Relaxed crystal structures

Mg2Sc2O5 (Cmcm), relaxed in r2SCAN:
{"group": "Cmcm", "cell": {"a": 2.976, "b": 9.92, "c": 12.882}, "sites": [["Mg", "4a", 0, 0, 0], ["Mg", "4c", 0, 0.5148, 0.25], ["Sc", "8f", 0, 0.2639, 0.1138], ["O", "4c", 0, 0.1586, 0.25], ["O", "8f", 0, 0.3601, 0.5437], ["O", "8f", 0, 0.0957, 0.6445]]}

Mg2Sc2O5 (C2/c), relaxed in r2SCAN:
{"group": "C2/c", "cell": {"a": 2.993, "b": 9.977, "c": 12.844, "beta": 96.27}, "sites": [["Mg", "4a", 0, 0, 0], ["Mg", "4e", 0, 0.5183, 0.25], ["Sc", "8f", 0.0587, 0.2648, 0.1149], ["O", "4e", 0, 0.1577, 0.25], ["O", "8f", 0.0158, 0.3594, 0.5431], ["O", "8f", 0.0841, 0.0966, 0.6447]]}

Y2Be2O5 (P-1), relaxed in PBE0:
{"group": "P-1", "cell": {"a": 3.531, "b": 6.486, "c": 10.375, "alpha": 108.91, "beta": 90.52, "gamma": 93.47}, "sites": [["Y", "2i", 0.7354, 0.2614, 0.3702], ["Y", "2i", 0.2364, 0.3644, 0.0943], ["Be", "2i", 0.7163, 0.7039, 0.3489], ["Be", "2i", 0.3273, 0.897, 0.1916], ["O", "2i", 0.2725, 0.7014, 0.0567], ["O", "2i", 0.2122, 0.1296, 0.2062], ["O", "2i", 0.7575, 0.482, 0.2341], ["O", "2i", 0.5827, 0.8964, 0.3128], ["O", "2i", 0.7607, 0.6741, 0.4897]]}

Tm2Be2O5 (P-1), relaxed in r2SCAN:
{"group": "P-1", "cell": {"a": 3.447, "b": 6.442, "c": 10.264, "alpha": 108.99, "beta": 90.4, "gamma": 93.74}, "sites": [["Tm", "2i", 0.7347, 0.2672, 0.368], ["Tm", "2i", 0.2365, 0.3677, 0.0944], ["Be", "2i", 0.7202, 0.7117, 0.3518], ["Be", "2i", 0.3262, 0.9008, 0.1917], ["O", "2i", 0.2729, 0.7012, 0.0564], ["O", "2i", 0.2093, 0.1342, 0.2042], ["O", "2i", 0.7591, 0.4881, 0.2344], ["O", "2i", 0.5894, 0.9058, 0.3153], ["O", "2i", 0.7629, 0.6749, 0.4924]]}

Mg2Sc2O5 (Pbam), relaxed in r2SCAN:
{"group": "Pbam", "cell": {"a": 9.911, "b": 12.737, "c": 2.948}, "sites": [["Mg", "2a", 0, 0, 0], ["Mg", "2d", 0, 0.5, 0.5], ["Mg", "4g", 0.0172, 0.2859, 0], ["Sc", "4g", 0.2433, 0.1313, 0], ["Sc", "4h", 0.2284, 0.8828, 0.5], ["O", "4g", 0.0942, 0.8491, 0], ["O", "4g", 0.1306, 0.4382, 0], ["O", "4h", 0.1021, 0.6412, 0.5], ["O", "4h", 0.1425, 0.0363, 0.5], ["O", "4h", 0.1578, 0.2422, 0.5]]}

Mg2Sc2O5 (Cmcm), relaxed in r2SCAN:
{"group": "Cmcm", "cell": {"a": 2.952, "b": 9.915, "c": 12.744}, "sites": [["Sc", "4a", 0, 0, 0], ["Sc", "4c", 0, 0.5112, 0.25], ["Mg", "8f", 0, 0.2611, 0.1135], ["O", "4c", 0, 0.156, 0.25], ["O", "8f", 0, 0.3627, 0.5466], ["O", "8f", 0, 0.094, 0.6469]]}

Ca2Sc2O5 (Cmcm), relaxed in PBE0:
{"group": "Cmcm", "cell": {"a": 3.118, "b": 10.739, "c": 13.301}, "sites": [["Ca", "4a", 0, 0, 0], ["Ca", "4c", 0, 0.5135, 0.25], ["Sc", "8f", 0, 0.2629, 0.1149], ["O", "4c", 0, 0.1717, 0.25], ["O", "8f", 0, 0.3489, 0.5501], ["O", "8f", 0, 0.1101, 0.644]]}

Sr2Sc2O5 (Cmcm), relaxed in PBE0:
{"group": "Cmcm", "cell": {"a": 3.173, "b": 11.235, "c": 13.851}, "sites": [["Sr", "4a", 0, 0, 0], ["Sr", "4c", 0, 0.5105, 0.25], ["Sc", "8f", 0, 0.2589, 0.119], ["O", "4c", 0, 0.1781, 0.25], ["O", "8f", 0, 0.3454, 0.5587], ["O", "8f", 0, 0.1182, 0.6431]]}

Ca2Y2O5 (Cmcm), relaxed in PBE0:
{"group": "Cmcm", "cell": {"a": 3.287, "b": 11.104, "c": 13.923}, "sites": [["Ca", "4a", 0, 0, 0], ["Ca", "4c", 0, 0.5151, 0.25], ["Y", "8f", 0, 0.2644, 0.1141], ["O", "4c", 0, 0.1619, 0.25], ["O", "8f", 0, 0.3529, 0.5449], ["O", "8f", 0, 0.1025, 0.6441]]}

Ca2Sc2O5 (Pbam), relaxed in r2SCAN:
{"group": "Pbam", "cell": {"a": 10.58, "b": 13.453, "c": 3.139}, "sites": [["Ca", "2a", 0, 0, 0], ["Ca", "2d", 0, 0.5, 0.5], ["Ca", "4g", 0.2469, 0.1279, 0], ["Sc", "4g", 0.0182, 0.2825, 0], ["Sc", "4h", 0.2307, 0.8788, 0.5], ["O", "4g", 0.1087, 0.8387, 0], ["O", "4g", 0.1334, 0.421, 0], ["O", "4h", 0.0889, 0.6517, 0.5], ["O", "4h", 0.1572, 0.0202, 0.5], ["O", "4h", 0.1444, 0.2426, 0.5]]}

Ca2Sc2O5 (Pnma), relaxed in r2SCAN:
{"group": "Pnma", "cell": {"a": 5.724, "b": 14.887, "c": 5.728}, "sites": [["Ca", "8d", 0.4487, 0.1094, 0.019], ["Sc", "4a", 0, 0, 0], ["Sc", "4c", 0.9345, 0.25, 0.9464], ["O", "8d", 0.2947, 0.9751, 0.2055], ["O", "8d", 0.0429, 0.14, 0.0967], ["O", "4c", 0.5845, 0.25, 0.8722]]}
